Relaxed structures: Cmcm Nb2B3(010) on P42/mnm IrO2(110)

2 cells of Nb2B3(010) on 1 of IrO2(110), with [001] along [001]; the film is strained by +1.1% and −4.3% in the plane and +1.0% along its normal. The learned potential PET-MAD placed the film on the substrate, for up to three pairs of terminations. DFT then relaxed up to 6 Å on each side of the interface, with the rest of the substrate held and the rest of the film rigid, and the same atoms of each slab alone.

The interface (24 B, 8 Ir, 16 Nb and 16 O atoms), relaxed in r2SCAN+rVV10:
64
Lattice="3.1588 0 0 0 6.3217 0 0 0 44.8" pbc="T T F"
O 3.158 0.018 6.874
Ir 1.58 0.017 8.022
O 1.579 1.975 7.987
O 1.58 4.38 7.982
Ir 0 3.179 8.107
O 3.158 0.012 9.273
O 3.158 3.142 10.024
O 1.579 1.211 11.219
Ir 1.579 3.159 11.222
O 1.58 5.105 11.211
Ir 0 6.32 11.217
O 0 3.161 12.442
O 0 0 13.185
O 1.578 1.936 14.396
Ir 3.157 3.156 14.378
O 1.578 4.363 14.358
Ir 1.579 6.304 14.414
O 3.158 6.226 15.621
O 3.154 3.277 16.294
O 1.575 1.243 17.258
Ir 1.574 3.21 17.485
Ir 3.155 0.161 17.853
O 1.582 5.177 18.268
O 3.151 3.174 18.733
Nb 3.11 1.611 20.124
Nb 3.099 4.869 20.055
B 1.529 0.079 21.013
B 1.53 3.253 21.049
B 3.11 0.065 21.92
B 3.11 3.242 21.894
Nb 1.53 1.653 22.835
Nb 1.532 4.818 22.847
B 3.11 0.072 23.739
B 3.11 3.24 23.736
B 1.53 0.074 24.65
B 1.53 3.236 24.643
Nb 3.109 1.656 25.546
Nb 3.109 4.816 25.546
B 1.53 0.075 26.456
B 1.53 3.236 26.456
B 3.109 0.074 27.429
B 3.109 3.235 27.429
Nb 1.529 1.655 28.171
Nb 1.529 4.816 28.171
Nb 3.109 0.074 30.034
Nb 3.109 3.235 30.034
B 1.53 1.655 30.776
B 1.53 4.816 30.776
B 3.109 1.655 31.748
B 3.109 4.816 31.748
Nb 1.53 0.075 32.658
Nb 1.53 3.236 32.658
B 3.108 1.654 33.548
B 3.108 4.815 33.548
B 1.528 1.653 34.45
B 1.528 4.814 34.45
Nb 3.107 0.074 35.339
Nb 3.107 3.235 35.339
B 1.528 1.653 36.256
B 1.528 4.814 36.256
B 3.108 1.65 37.212
B 3.108 4.811 37.212
Nb 1.529 0.072 37.922
Nb 1.529 3.233 37.922

The strained slab of Cmcm Nb2B3(010) alone (24 B and 16 Nb atoms), relaxed in r2SCAN+rVV10:
40
Lattice="3.1588 0 0 0 6.3217 0 0 0 30.72" pbc="T T F"
Nb 3.103 1.638 6.499
Nb 3.103 4.799 6.499
B 1.524 0.058 7.212
B 1.524 3.218 7.211
B 3.103 0.058 8.132
B 3.103 3.218 8.132
Nb 1.524 1.638 9.093
Nb 1.524 4.799 9.093
B 3.103 0.058 9.996
B 3.103 3.219 9.996
B 1.524 0.058 10.892
B 1.524 3.218 10.892
Nb 3.103 1.638 11.803
Nb 3.103 4.799 11.803
B 1.524 0.057 12.714
B 1.524 3.218 12.714
B 3.103 0.057 13.687
B 3.103 3.218 13.687
Nb 1.524 1.637 14.428
Nb 1.524 4.798 14.428
Nb 3.103 0.057 16.291
Nb 3.103 3.218 16.291
B 1.524 1.638 17.034
B 1.524 4.798 17.034
B 3.103 1.638 18.006
B 3.103 4.799 18.006
Nb 1.524 0.058 18.915
Nb 1.524 3.219 18.915
B 3.102 1.637 19.805
B 3.102 4.798 19.805
B 1.522 1.636 20.707
B 1.522 4.797 20.707
Nb 3.101 0.056 21.596
Nb 3.101 3.217 21.596
B 1.522 1.636 22.513
B 1.522 4.796 22.513
B 3.102 1.633 23.469
B 3.102 4.793 23.469
Nb 1.523 0.055 24.18
Nb 1.523 3.216 24.18
